Relaxed structures from a DFT study of an adlayer of dmbd on Al-terminated RuAl(100)

They can include metastable forms and reference structures, such as a clean host or a free molecule. Learned potentials proposed many of the starting structures, and made any amorphous part.

A slab (Al48C6H10Ru36), relaxed in rev-vdW-DF2 with the first 48 atoms held:
100
Lattice="10.7907 0 0 -4.1503 9.9606 0 0 0 30" pbc="T T F"
Al 0 0 6
Al 4.15 0.83 6
Al 8.3 1.66 6
Al 1.66 2.49 6
Al 5.81 3.32 6
Al -0.83 4.15 6
Al 3.32 4.98 6
Al 7.471 5.81 6
Al 0.83 6.64 6
Al 4.98 7.471 6
Al -1.66 8.3 6
Al 2.49 9.131 6
Ru 2.075 0.415 7.496
Ru 6.225 1.245 7.496
Ru -0.415 2.075 7.496
Ru 3.735 2.905 7.496
Ru 7.886 3.735 7.496
Ru 1.245 4.565 7.496
Ru 5.395 5.395 7.496
Ru -1.245 6.225 7.496
Ru 2.905 7.056 7.496
Ru 7.055 7.886 7.496
Ru 0.415 8.716 7.496
Ru 4.565 9.546 7.496
Al 0 0 8.993
Al 4.15 0.83 8.993
Al 8.3 1.66 8.993
Al 1.66 2.49 8.993
Al 5.81 3.32 8.993
Al -0.83 4.15 8.993
Al 3.32 4.98 8.993
Al 7.471 5.81 8.993
Al 0.83 6.64 8.993
Al 4.98 7.471 8.993
Al -1.66 8.3 8.993
Al 2.49 9.131 8.993
Ru 2.075 0.415 10.489
Ru 6.225 1.245 10.489
Ru -0.415 2.075 10.489
Ru 3.735 2.905 10.489
Ru 7.886 3.735 10.489
Ru 1.245 4.565 10.489
Ru 5.395 5.395 10.489
Ru -1.245 6.225 10.489
Ru 2.905 7.056 10.489
Ru 7.055 7.886 10.489
Ru 0.415 8.716 10.489
Ru 4.565 9.546 10.489
Al 0.008 0.008 11.972
Al 4.148 0.814 11.983
Al 8.306 1.668 11.97
Al 1.664 2.484 11.988
Al 5.807 3.317 11.975
Al -0.842 4.152 11.982
Al 3.327 4.976 11.966
Al 7.482 5.81 11.97
Al 0.826 6.646 11.988
Al 4.97 7.468 11.967
Al -1.658 8.314 11.983
Al 2.481 9.127 11.972
Ru 6.23 1.242 13.521
Ru -0.397 2.095 13.526
Ru 3.716 2.887 13.544
Ru 7.892 3.738 13.546
Ru 1.238 4.563 13.475
Ru 5.405 5.399 13.512
Ru -1.225 6.226 13.533
Ru 2.88 7.052 13.534
Ru 7.044 7.89 13.516
Ru 4.562 9.544 13.51
Ru 2.07 0.451 13.561
Ru 0.422 8.68 13.56
Al 3.307 4.973 14.742
Al -0.006 0.017 14.782
Al 4.156 0.81 14.805
Al 8.323 1.661 14.776
Al 5.798 3.319 14.787
Al 7.491 5.821 14.779
Al 4.96 7.465 14.786
Al -1.668 8.306 14.782
Al 2.491 9.125 14.804
Al -0.796 4.161 14.895
Al 1.627 2.565 15.045
Al 0.829 6.56 15.044
C 1.357 3.021 17.049
C 0.757 6.042 17.05
C 0.018 3.615 17.302
H 2.179 3.708 17.313
C -0.253 4.982 17.303
H 1.779 5.722 17.314
H 9.968 1.626 17.389
H -1.789 6.499 17.389
H 1.48 2.098 17.641
H 8.74 2.898 17.6
H 8.351 4.854 17.592
H 0.517 6.943 17.64
C -1.007 2.625 17.814
C -1.58 5.504 17.813
H -0.911 2.53 18.911
H -1.532 5.624 18.91

A slab (Al48C6H10Ru36), relaxed in rev-vdW-DF2 with the first 48 atoms held:
100
Lattice="10.7907 0 0 -4.1503 9.9606 0 0 0 30" pbc="T T F"
Al 0 0 6
Al 4.15 0.83 6
Al 8.3 1.66 6
Al 1.66 2.49 6
Al 5.81 3.32 6
Al -0.83 4.15 6
Al 3.32 4.98 6
Al 7.471 5.81 6
Al 0.83 6.64 6
Al 4.98 7.471 6
Al -1.66 8.3 6
Al 2.49 9.131 6
Ru 2.075 0.415 7.496
Ru 6.225 1.245 7.496
Ru -0.415 2.075 7.496
Ru 3.735 2.905 7.496
Ru 7.886 3.735 7.496
Ru 1.245 4.565 7.496
Ru 5.395 5.395 7.496
Ru -1.245 6.225 7.496
Ru 2.905 7.056 7.496
Ru 7.055 7.886 7.496
Ru 0.415 8.716 7.496
Ru 4.565 9.546 7.496
Al 0 0 8.993
Al 4.15 0.83 8.993
Al 8.3 1.66 8.993
Al 1.66 2.49 8.993
Al 5.81 3.32 8.993
Al -0.83 4.15 8.993
Al 3.32 4.98 8.993
Al 7.471 5.81 8.993
Al 0.83 6.64 8.993
Al 4.98 7.471 8.993
Al -1.66 8.3 8.993
Al 2.49 9.131 8.993
Ru 2.075 0.415 10.489
Ru 6.225 1.245 10.489
Ru -0.415 2.075 10.489
Ru 3.735 2.905 10.489
Ru 7.886 3.735 10.489
Ru 1.245 4.565 10.489
Ru 5.395 5.395 10.489
Ru -1.245 6.225 10.489
Ru 2.905 7.056 10.489
Ru 7.055 7.886 10.489
Ru 0.415 8.716 10.489
Ru 4.565 9.546 10.489
Al 4.139 0.826 11.979
Al 8.304 1.664 11.973
Al 1.669 2.489 11.989
Al 5.803 3.316 11.97
Al -0.832 4.146 11.974
Al 3.316 4.974 11.969
Al 7.472 5.821 11.972
Al 0.827 6.631 11.97
Al 4.986 7.477 11.969
Al -1.662 8.311 11.981
Al 2.498 9.136 11.97
Al -4.146 9.953 11.99
Ru 6.229 1.247 13.526
Ru -0.382 2.054 13.505
Ru 3.718 2.898 13.531
Ru 7.871 3.745 13.532
Ru 1.244 4.54 13.535
Ru 5.394 5.397 13.514
Ru -1.245 6.22 13.529
Ru 2.906 7.055 13.511
Ru 7.054 7.907 13.537
Ru 0.425 8.709 13.523
Ru 4.588 9.557 13.534
Ru 2.04 0.438 13.56
Al 4.135 0.825 14.785
Al 8.341 1.678 14.779
Al 5.786 3.315 14.795
Al -0.83 4.103 14.784
Al 3.317 4.976 14.781
Al 7.466 5.835 14.796
Al 0.834 6.618 14.786
Al 4.982 7.476 14.783
Al -1.661 8.318 14.788
Al 2.512 9.136 14.785
Al 10.779 0.011 15.069
Al 1.656 2.497 15.065
C 10.728 0.108 17.117
C 1.586 2.501 17.114
H 8.134 0.748 17.4
H 2.121 1.592 17.44
H 0.094 4.701 17.434
H 2.156 3.375 17.472
H 5.958 9.23 17.477
H -3.177 9.891 17.456
C 10.188 1.413 17.577
C 0.177 2.543 17.579
C 8.76 1.382 18.06
H 8.284 2.368 18.131
C -0.293 3.887 18.076
H -1.385 3.994 18.136
H 8.697 0.908 19.057
H 0.116 4.091 19.083

A slab (Al48C6H10Ru36), relaxed in rev-vdW-DF2 with the first 48 atoms held:
100
Lattice="10.7907 0 0 -4.1503 9.9606 0 0 0 30" pbc="T T F"
Al 0 0 6
Al 4.15 0.83 6
Al 8.3 1.66 6
Al 1.66 2.49 6
Al 5.81 3.32 6
Al -0.83 4.15 6
Al 3.32 4.98 6
Al 7.471 5.81 6
Al 0.83 6.64 6
Al 4.98 7.471 6
Al -1.66 8.3 6
Al 2.49 9.131 6
Ru 2.075 0.415 7.496
Ru 6.225 1.245 7.496
Ru -0.415 2.075 7.496
Ru 3.735 2.905 7.496
Ru 7.886 3.735 7.496
Ru 1.245 4.565 7.496
Ru 5.395 5.395 7.496
Ru -1.245 6.225 7.496
Ru 2.905 7.056 7.496
Ru 7.055 7.886 7.496
Ru 0.415 8.716 7.496
Ru 4.565 9.546 7.496
Al 0 0 8.993
Al 4.15 0.83 8.993
Al 8.3 1.66 8.993
Al 1.66 2.49 8.993
Al 5.81 3.32 8.993
Al -0.83 4.15 8.993
Al 3.32 4.98 8.993
Al 7.471 5.81 8.993
Al 0.83 6.64 8.993
Al 4.98 7.471 8.993
Al -1.66 8.3 8.993
Al 2.49 9.131 8.993
Ru 2.075 0.415 10.489
Ru 6.225 1.245 10.489
Ru -0.415 2.075 10.489
Ru 3.735 2.905 10.489
Ru 7.886 3.735 10.489
Ru 1.245 4.565 10.489
Ru 5.395 5.395 10.489
Ru -1.245 6.225 10.489
Ru 2.905 7.056 10.489
Ru 7.055 7.886 10.489
Ru 0.415 8.716 10.489
Ru 4.565 9.546 10.489
Al 4.153 0.834 11.973
Al 8.309 1.659 11.989
Al 1.652 2.486 11.971
Al 5.808 3.316 11.973
Al -0.834 4.143 11.969
Al 3.321 4.99 11.971
Al 7.467 5.801 11.97
Al 0.835 6.647 11.969
Al 4.979 7.481 11.98
Al -1.653 8.307 11.97
Al 2.494 9.123 11.989
Al 6.63 9.958 11.98
Ru 2.079 0.417 13.528
Ru 6.257 1.224 13.503
Ru -0.434 2.068 13.535
Ru 3.72 2.915 13.532
Ru 7.883 3.711 13.534
Ru 1.243 4.566 13.514
Ru 5.395 5.391 13.528
Ru -1.245 6.225 13.511
Ru 2.904 7.076 13.535
Ru 7.065 7.879 13.523
Ru 0.437 8.727 13.534
Ru 4.529 9.569 13.561
Al 4.192 0.849 14.781
Al 1.636 2.485 14.796
Al 5.809 3.274 14.781
Al -0.834 4.146 14.782
Al 3.316 5.005 14.796
Al 7.474 5.788 14.786
Al 0.832 6.646 14.782
Al 4.979 7.487 14.787
Al -1.638 8.306 14.786
Al 6.624 9.955 14.787
Al 8.29 1.668 15.067
Al 2.478 9.138 15.068
C 8.193 1.678 17.115
C 2.427 9.223 17.115
H 6.672 3.858 17.427
H -0.171 9.803 17.424
H 8.739 0.779 17.452
H 8.746 2.562 17.474
H 1.819 8.374 17.473
H 3.465 9.06 17.455
C 6.017 0.559 17.573
C 6.78 1.701 17.572
C 4.592 0.506 18.064
H 4.092 1.483 18.115
C 6.285 3.038 18.063
H 5.192 3.13 18.107
H 4.547 0.057 19.074
H 6.677 3.248 19.076

A slab (Al48C12H20Ru36), relaxed in rev-vdW-DF2 with the first 48 atoms held:
116
Lattice="10.7907 0 0 -4.1503 9.9606 0 0 0 30" pbc="T T F"
Al 0 0 6
Al 4.15 0.83 6
Al 8.3 1.66 6
Al 1.66 2.49 6
Al 5.81 3.32 6
Al -0.83 4.15 6
Al 3.32 4.98 6
Al 7.471 5.81 6
Al 0.83 6.64 6
Al 4.98 7.471 6
Al -1.66 8.3 6
Al 2.49 9.131 6
Ru 2.075 0.415 7.496
Ru 6.225 1.245 7.496
Ru -0.415 2.075 7.496
Ru 3.735 2.905 7.496
Ru 7.886 3.735 7.496
Ru 1.245 4.565 7.496
Ru 5.395 5.395 7.496
Ru -1.245 6.225 7.496
Ru 2.905 7.056 7.496
Ru 7.055 7.886 7.496
Ru 0.415 8.716 7.496
Ru 4.565 9.546 7.496
Al 0 0 8.993
Al 4.15 0.83 8.993
Al 8.3 1.66 8.993
Al 1.66 2.49 8.993
Al 5.81 3.32 8.993
Al -0.83 4.15 8.993
Al 3.32 4.98 8.993
Al 7.471 5.81 8.993
Al 0.83 6.64 8.993
Al 4.98 7.471 8.993
Al -1.66 8.3 8.993
Al 2.49 9.131 8.993
Ru 2.075 0.415 10.489
Ru 6.225 1.245 10.489
Ru -0.415 2.075 10.489
Ru 3.735 2.905 10.489
Ru 7.886 3.735 10.489
Ru 1.245 4.565 10.489
Ru 5.395 5.395 10.489
Ru -1.245 6.225 10.489
Ru 2.905 7.056 10.489
Ru 7.055 7.886 10.489
Ru 0.415 8.716 10.489
Ru 4.565 9.546 10.489
Al 4.159 0.818 11.994
Al 8.285 1.643 11.979
Al 1.657 2.494 11.957
Al 5.813 3.322 11.969
Al -0.833 4.158 11.975
Al 3.33 4.969 11.971
Al 7.488 5.824 11.985
Al 0.814 6.659 11.992
Al 4.993 7.481 11.99
Al -1.662 8.279 12.001
Al 2.488 9.145 11.982
Al 6.635 9.948 11.989
Ru 2.077 0.401 13.47
Ru 6.186 1.248 13.547
Ru -0.426 2.044 13.513
Ru 3.74 2.898 13.514
Ru 7.889 3.732 13.512
Ru 1.256 4.594 13.488
Ru 5.388 5.418 13.513
Ru 2.91 7.043 13.464
Ru -1.207 6.246 13.585
Ru 7.037 7.899 13.563
Ru 0.396 8.712 13.58
Ru 4.604 9.524 13.563
Al 1.652 2.5 14.703
Al 2.498 9.119 14.747
Al 8.285 1.637 14.789
Al 5.8 3.345 14.774
Al -0.805 4.135 14.769
Al 7.474 5.825 14.775
Al 3.32 4.981 14.876
Al -1.677 8.332 14.936
Al 4.075 0.83 15.02
Al 0.914 6.635 15.023
Al 4.922 7.444 15.025
Al -4.084 9.953 15.035
C 3.454 0.892 17.011
H 2.625 1.613 16.963
C 1.464 6.412 16.994
C 4.403 7.178 17.024
C -3.602 9.875 17.023
H 3.641 7.952 17.218
H 1.24 3.733 17.267
C 2.562 5.449 17.259
C 3.907 5.81 17.288
H 1.749 7.421 17.321
H 0.705 0.959 17.35
H 5.951 5.113 17.387
H 7.246 7.192 17.352
C -2.412 9.024 17.372
C -1.127 9.542 17.504
H 4.258 1.317 17.635
H 4.766 3.799 17.574
H 0.569 6.105 17.559
H 6.305 9.496 17.566
H 5.272 7.393 17.662
C 2.092 4.141 17.843
C 4.963 4.857 17.803
H 2.862 3.369 17.918
H -1.909 6.974 17.996
C -2.757 7.671 17.956
H 0.924 9.099 18.015
C -0.094 8.881 18.371
H -0.201 7.801 18.492
H 1.709 4.33 18.863
H 5.043 4.948 18.902
H -3.165 7.778 18.979
H -0.178 9.335 19.376

A slab (Al48C12H20Ru36), relaxed in rev-vdW-DF2 with the first 48 atoms held:
116
Lattice="10.7907 0 0 -4.1503 9.9606 0 0 0 30" pbc="T T F"
Al 0 0 6
Al 4.15 0.83 6
Al 8.3 1.66 6
Al 1.66 2.49 6
Al 5.81 3.32 6
Al -0.83 4.15 6
Al 3.32 4.98 6
Al 7.471 5.81 6
Al 0.83 6.64 6
Al 4.98 7.471 6
Al -1.66 8.3 6
Al 2.49 9.131 6
Ru 2.075 0.415 7.496
Ru 6.225 1.245 7.496
Ru -0.415 2.075 7.496
Ru 3.735 2.905 7.496
Ru 7.886 3.735 7.496
Ru 1.245 4.565 7.496
Ru 5.395 5.395 7.496
Ru -1.245 6.225 7.496
Ru 2.905 7.056 7.496
Ru 7.055 7.886 7.496
Ru 0.415 8.716 7.496
Ru 4.565 9.546 7.496
Al 0 0 8.993
Al 4.15 0.83 8.993
Al 8.3 1.66 8.993
Al 1.66 2.49 8.993
Al 5.81 3.32 8.993
Al -0.83 4.15 8.993
Al 3.32 4.98 8.993
Al 7.471 5.81 8.993
Al 0.83 6.64 8.993
Al 4.98 7.471 8.993
Al -1.66 8.3 8.993
Al 2.49 9.131 8.993
Ru 2.075 0.415 10.489
Ru 6.225 1.245 10.489
Ru -0.415 2.075 10.489
Ru 3.735 2.905 10.489
Ru 7.886 3.735 10.489
Ru 1.245 4.565 10.489
Ru 5.395 5.395 10.489
Ru -1.245 6.225 10.489
Ru 2.905 7.056 10.489
Ru 7.055 7.886 10.489
Ru 0.415 8.716 10.489
Ru 4.565 9.546 10.489
Al 4.152 0.813 11.988
Al 8.298 1.655 11.978
Al 1.667 2.482 11.981
Al 5.812 3.313 11.982
Al -0.846 4.151 11.974
Al 3.334 4.989 11.967
Al 7.477 5.809 11.97
Al 0.834 6.655 11.986
Al 4.976 7.464 11.99
Al -1.657 8.317 11.986
Al 2.475 9.136 11.994
Al 6.638 9.959 11.976
Ru 6.233 1.226 13.547
Ru -0.398 2.094 13.508
Ru 3.718 2.894 13.527
Ru 7.896 3.724 13.543
Ru 1.24 4.57 13.454
Ru 5.404 5.411 13.519
Ru -1.222 6.226 13.512
Ru 2.894 7.088 13.534
Ru 7.036 7.888 13.522
Ru 4.539 9.507 13.514
Ru 2.059 0.448 13.555
Ru 0.441 8.677 13.569
Al 3.305 4.999 14.723
Al 10.748 0.01 14.779
Al 4.152 0.809 14.792
Al 8.334 1.623 14.78
Al 5.798 3.323 14.785
Al 7.492 5.819 14.762
Al -1.665 8.305 14.775
Al -0.793 4.16 14.881
Al 1.634 2.566 15.017
Al 0.836 6.57 15.02
Al 4.969 7.474 15.042
Al 2.503 9.127 15.079
C 1.376 3.063 17.009
C 0.685 6.057 17.021
C 4.921 7.365 17.081
C 2.486 8.925 17.116
C 0.02 3.62 17.243
C -0.3 4.976 17.244
H 2.326 7.844 17.238
H 2.181 3.776 17.254
H 1.7 5.764 17.342
H 4.042 6.718 17.276
H 10.014 1.613 17.351
H -1.868 6.46 17.373
H 5.813 6.786 17.38
H 8.768 2.869 17.533
H 8.3 4.794 17.499
H 1.571 9.428 17.475
H 1.521 2.155 17.619
H 0.393 6.957 17.585
C -0.976 2.618 17.753
C -1.645 5.451 17.754
C 4.839 8.637 17.852
H 6.971 8.979 17.95
C 3.676 9.36 17.891
H 7.134 1.42 18.254
C 6.089 8.986 18.62
C 7.572 0.568 18.804
H -0.885 2.55 18.853
H -1.614 5.525 18.857
H 10.206 0.003 19.113
H 8.454 0.922 19.346
H 6.294 8.223 19.392
H 6.815 0.276 19.554

A slab (Al48C12H20Ru36), relaxed in rev-vdW-DF2 with the first 48 atoms held:
116
Lattice="10.7907 0 0 -4.1503 9.9606 0 0 0 30" pbc="T T F"
Al 0 0 6
Al 4.15 0.83 6
Al 8.3 1.66 6
Al 1.66 2.49 6
Al 5.81 3.32 6
Al -0.83 4.15 6
Al 3.32 4.98 6
Al 7.471 5.81 6
Al 0.83 6.64 6
Al 4.98 7.471 6
Al -1.66 8.3 6
Al 2.49 9.131 6
Ru 2.075 0.415 7.496
Ru 6.225 1.245 7.496
Ru -0.415 2.075 7.496
Ru 3.735 2.905 7.496
Ru 7.886 3.735 7.496
Ru 1.245 4.565 7.496
Ru 5.395 5.395 7.496
Ru -1.245 6.225 7.496
Ru 2.905 7.056 7.496
Ru 7.055 7.886 7.496
Ru 0.415 8.716 7.496
Ru 4.565 9.546 7.496
Al 0 0 8.993
Al 4.15 0.83 8.993
Al 8.3 1.66 8.993
Al 1.66 2.49 8.993
Al 5.81 3.32 8.993
Al -0.83 4.15 8.993
Al 3.32 4.98 8.993
Al 7.471 5.81 8.993
Al 0.83 6.64 8.993
Al 4.98 7.471 8.993
Al -1.66 8.3 8.993
Al 2.49 9.131 8.993
Ru 2.075 0.415 10.489
Ru 6.225 1.245 10.489
Ru -0.415 2.075 10.489
Ru 3.735 2.905 10.489
Ru 7.886 3.735 10.489
Ru 1.245 4.565 10.489
Ru 5.395 5.395 10.489
Ru -1.245 6.225 10.489
Ru 2.905 7.056 10.489
Ru 7.055 7.886 10.489
Ru 0.415 8.716 10.489
Ru 4.565 9.546 10.489
Al 4.15 0.83 11.981
Al 8.287 1.666 11.983
Al 1.657 2.496 11.977
Al 5.81 3.32 11.977
Al -0.823 4.15 11.977
Al 3.331 4.97 11.983
Al 7.47 5.81 11.981
Al 0.816 6.646 11.983
Al 4.977 7.477 11.977
Al -1.66 8.3 11.977
Al 2.497 9.13 11.977
Al -4.14 9.951 11.983
Ru 2.06 0.421 13.53
Ru 6.239 1.237 13.531
Ru -0.438 2.041 13.496
Ru 3.722 2.916 13.533
Ru 7.896 3.724 13.53
Ru 1.273 4.607 13.525
Ru 5.381 5.402 13.53
Ru -1.231 6.217 13.531
Ru 2.882 7.021 13.496
Ru 7.042 7.897 13.533
Ru 0.426 8.704 13.53
Ru 4.593 9.587 13.525
Al 4.151 0.831 14.783
Al 1.612 2.512 14.77
Al 5.81 3.319 14.772
Al -0.792 4.114 14.771
Al 7.471 5.812 14.783
Al 4.933 7.492 14.77
Al -1.661 8.3 14.772
Al 2.528 9.094 14.771
Al 0.011 0.009 15.043
Al 8.302 1.673 15.041
Al 3.332 4.99 15.043
Al 0.832 6.654 15.041
C 10.757 0.041 17.091
C 8.338 1.637 17.089
C 3.287 5.02 17.091
C 0.868 6.617 17.089
H 8.174 0.576 17.343
H 2.378 4.452 17.349
H 0.705 5.556 17.343
H 5.698 9.433 17.349
H 7.462 2.206 17.446
H 4.156 4.441 17.448
H -0.007 7.186 17.447
H -3.315 9.424 17.449
H 2.105 1.676 17.539
H 8.992 4.246 17.541
H 5.426 6.654 17.539
H 1.523 9.225 17.542
C -0.042 1.414 17.653
C 9.602 2.17 17.653
C 3.279 6.393 17.653
C 2.132 7.149 17.653
C 1.27 1.86 18.243
C -1.298 3.551 18.244
C 4.591 6.838 18.243
C 2.024 8.53 18.245
H 1.303 2.917 18.531
H -0.34 4 18.531
H 4.625 7.895 18.531
H 2.982 8.979 18.531
H 1.507 1.258 19.14
H 8.848 3.53 19.142
H 4.828 6.236 19.14
H 1.379 8.509 19.143

A slab (Al48C12H20Ru36), relaxed in rev-vdW-DF2 with the first 48 atoms held:
116
Lattice="10.7907 0 0 -4.1503 9.9606 0 0 0 30" pbc="T T F"
Al 0 0 6
Al 4.15 0.83 6
Al 8.3 1.66 6
Al 1.66 2.49 6
Al 5.81 3.32 6
Al -0.83 4.15 6
Al 3.32 4.98 6
Al 7.471 5.81 6
Al 0.83 6.64 6
Al 4.98 7.471 6
Al -1.66 8.3 6
Al 2.49 9.131 6
Ru 2.075 0.415 7.496
Ru 6.225 1.245 7.496
Ru -0.415 2.075 7.496
Ru 3.735 2.905 7.496
Ru 7.886 3.735 7.496
Ru 1.245 4.565 7.496
Ru 5.395 5.395 7.496
Ru -1.245 6.225 7.496
Ru 2.905 7.056 7.496
Ru 7.055 7.886 7.496
Ru 0.415 8.716 7.496
Ru 4.565 9.546 7.496
Al 0 0 8.993
Al 4.15 0.83 8.993
Al 8.3 1.66 8.993
Al 1.66 2.49 8.993
Al 5.81 3.32 8.993
Al -0.83 4.15 8.993
Al 3.32 4.98 8.993
Al 7.471 5.81 8.993
Al 0.83 6.64 8.993
Al 4.98 7.471 8.993
Al -1.66 8.3 8.993
Al 2.49 9.131 8.993
Ru 2.075 0.415 10.489
Ru 6.225 1.245 10.489
Ru -0.415 2.075 10.489
Ru 3.735 2.905 10.489
Ru 7.886 3.735 10.489
Ru 1.245 4.565 10.489
Ru 5.395 5.395 10.489
Ru -1.245 6.225 10.489
Ru 2.905 7.056 10.489
Ru 7.055 7.886 10.489
Ru 0.415 8.716 10.489
Ru 4.565 9.546 10.489
Al 0 0.004 11.972
Al 4.15 0.83 11.998
Al 8.3 1.656 11.971
Al 1.671 2.494 11.992
Al 5.802 3.296 11.983
Al -0.818 4.151 11.982
Al 3.337 4.973 11.982
Al 7.47 5.81 11.957
Al 0.814 6.648 11.982
Al 4.968 7.47 11.982
Al -1.652 8.325 11.983
Al 2.479 9.127 11.992
Ru -0.393 2.097 13.515
Ru 7.9 3.729 13.516
Ru 1.288 4.588 13.503
Ru 5.396 5.398 13.489
Ru -1.246 6.223 13.489
Ru 2.862 7.033 13.503
Ru 7.041 7.892 13.516
Ru 4.543 9.523 13.514
Ru 2.067 0.457 13.55
Ru 6.234 1.203 13.55
Ru 3.706 2.941 13.582
Ru 0.444 8.68 13.581
Al 7.471 5.81 14.741
Al 10.765 0.017 14.766
Al 4.15 0.83 14.801
Al 8.326 1.643 14.766
Al 5.814 3.315 14.766
Al -1.663 8.306 14.766
Al -0.794 4.167 14.87
Al 4.944 7.454 14.87
Al 1.633 2.577 15.036
Al 3.37 5.071 15.031
Al 0.781 6.55 15.031
Al 2.517 9.044 15.036
C 3.791 5.581 16.996
C 0.357 6.041 16.995
C 1.406 3.083 17.06
C 2.745 8.539 17.06
H 2.154 3.863 17.229
C -0.481 4.806 17.174
C 4.63 6.815 17.175
H 1.996 7.76 17.231
C 0.03 3.515 17.308
H 6.382 5.589 17.263
H -2.234 6.03 17.261
C 4.121 8.107 17.307
H 8.92 2.419 17.394
H 4.34 4.72 17.418
H -0.194 6.901 17.415
H 6.025 9.198 17.395
H 8.185 4.305 17.511
H 6.756 7.314 17.51
H 1.662 2.189 17.649
H 2.874 5.685 17.587
H 1.273 5.939 17.588
H 2.49 9.433 17.649
H 8.705 0.206 17.675
H -0.4 1.455 17.687
C -1.865 5.093 17.703
C 6.014 6.526 17.703
C -0.864 2.433 17.846
C 5.016 9.189 17.842
H -1.826 5.259 18.797
H 5.976 6.362 18.798
H -1.007 2.567 18.934
H 5.153 9.061 18.932

A slab (Al48C18H30Ru36), relaxed in rev-vdW-DF2 with the first 48 atoms held:
132
Lattice="10.7907 0 0 -4.1503 9.9606 0 0 0 30" pbc="T T F"
Al 0 0 6
Al 4.15 0.83 6
Al 8.3 1.66 6
Al 1.66 2.49 6
Al 5.81 3.32 6
Al -0.83 4.15 6
Al 3.32 4.98 6
Al 7.471 5.81 6
Al 0.83 6.64 6
Al 4.98 7.471 6
Al -1.66 8.3 6
Al 2.49 9.131 6
Ru 2.075 0.415 7.496
Ru 6.225 1.245 7.496
Ru -0.415 2.075 7.496
Ru 3.735 2.905 7.496
Ru 7.886 3.735 7.496
Ru 1.245 4.565 7.496
Ru 5.395 5.395 7.496
Ru -1.245 6.225 7.496
Ru 2.905 7.056 7.496
Ru 7.055 7.886 7.496
Ru 0.415 8.716 7.496
Ru 4.565 9.546 7.496
Al 0 0 8.993
Al 4.15 0.83 8.993
Al 8.3 1.66 8.993
Al 1.66 2.49 8.993
Al 5.81 3.32 8.993
Al -0.83 4.15 8.993
Al 3.32 4.98 8.993
Al 7.471 5.81 8.993
Al 0.83 6.64 8.993
Al 4.98 7.471 8.993
Al -1.66 8.3 8.993
Al 2.49 9.131 8.993
Ru 2.075 0.415 10.489
Ru 6.225 1.245 10.489
Ru -0.415 2.075 10.489
Ru 3.735 2.905 10.489
Ru 7.886 3.735 10.489
Ru 1.245 4.565 10.489
Ru 5.395 5.395 10.489
Ru -1.245 6.225 10.489
Ru 2.905 7.056 10.489
Ru 7.055 7.886 10.489
Ru 0.415 8.716 10.489
Ru 4.565 9.546 10.489
Al 10.784 0.004 11.978
Al 4.153 0.83 11.979
Al 8.319 1.674 11.988
Al 1.645 2.473 11.986
Al 5.803 3.325 11.978
Al -0.827 4.15 11.979
Al 3.338 4.994 11.988
Al 7.456 5.793 11.986
Al 0.823 6.645 11.978
Al 4.983 7.47 11.979
Al -1.642 8.314 11.988
Al 2.475 9.114 11.986
Ru 2.084 0.42 13.515
Ru 6.258 1.218 13.485
Ru 3.691 2.93 13.52
Ru 7.894 3.74 13.515
Ru 1.278 4.538 13.485
Ru -1.289 6.251 13.52
Ru 2.914 7.06 13.515
Ru 7.088 7.858 13.485
Ru 4.521 9.571 13.52
Ru -0.417 2.077 13.562
Ru 5.394 5.397 13.561
Ru 0.413 8.717 13.561
Al 5.794 3.289 14.746
Al 0.814 6.609 14.746
Al 6.624 9.93 14.746
Al 4.196 0.856 14.783
Al -0.785 4.176 14.783
Al 5.026 7.497 14.783
Al 8.259 1.696 15.022
Al 1.655 2.456 15.049
Al 3.28 5.017 15.021
Al 7.465 5.777 15.048
Al -1.701 8.337 15.021
Al 2.485 9.097 15.049
C 8.022 1.797 17.048
C 3.044 5.116 17.048
C -1.937 8.437 17.048
C 1.969 2.451 17.084
C 7.778 5.772 17.083
C 2.798 9.092 17.083
H 3.065 2.541 17.172
H -1.917 5.861 17.173
H 3.894 9.182 17.172
H 8.369 2.805 17.32
H 3.391 6.124 17.32
H -1.589 9.444 17.32
H 8.772 1.074 17.417
H 3.793 4.393 17.416
H -1.188 7.713 17.416
H 0.051 0.183 17.461
H 1.676 1.473 17.484
H 5.862 3.503 17.471
H 7.484 4.793 17.483
H 0.881 6.822 17.46
H 2.505 8.113 17.483
C 6.696 1.523 17.649
C 1.717 4.843 17.647
C -3.264 8.164 17.646
C 6.216 0.241 17.728
C 1.236 3.561 17.727
C 7.045 6.882 17.726
H -0.453 2.288 18.148
H 5.357 5.608 18.149
C 5.981 2.705 18.233
C 0.999 6.027 18.225
H 0.378 8.927 18.151
C 6.809 9.348 18.225
H 4.98 2.478 18.619
C 0.041 3.177 18.556
H -0.002 5.8 18.611
C 5.85 6.498 18.555
H 5.808 9.121 18.61
C 0.872 9.816 18.558
H 4.263 0.643 18.658
H -0.717 3.965 18.656
H 5.091 7.286 18.652
H 6.568 3.169 19.047
H 1.585 6.495 19.038
H -3.396 9.815 19.039
H 0.371 2.906 19.577
H 6.179 6.231 19.577
H 1.202 9.546 19.579
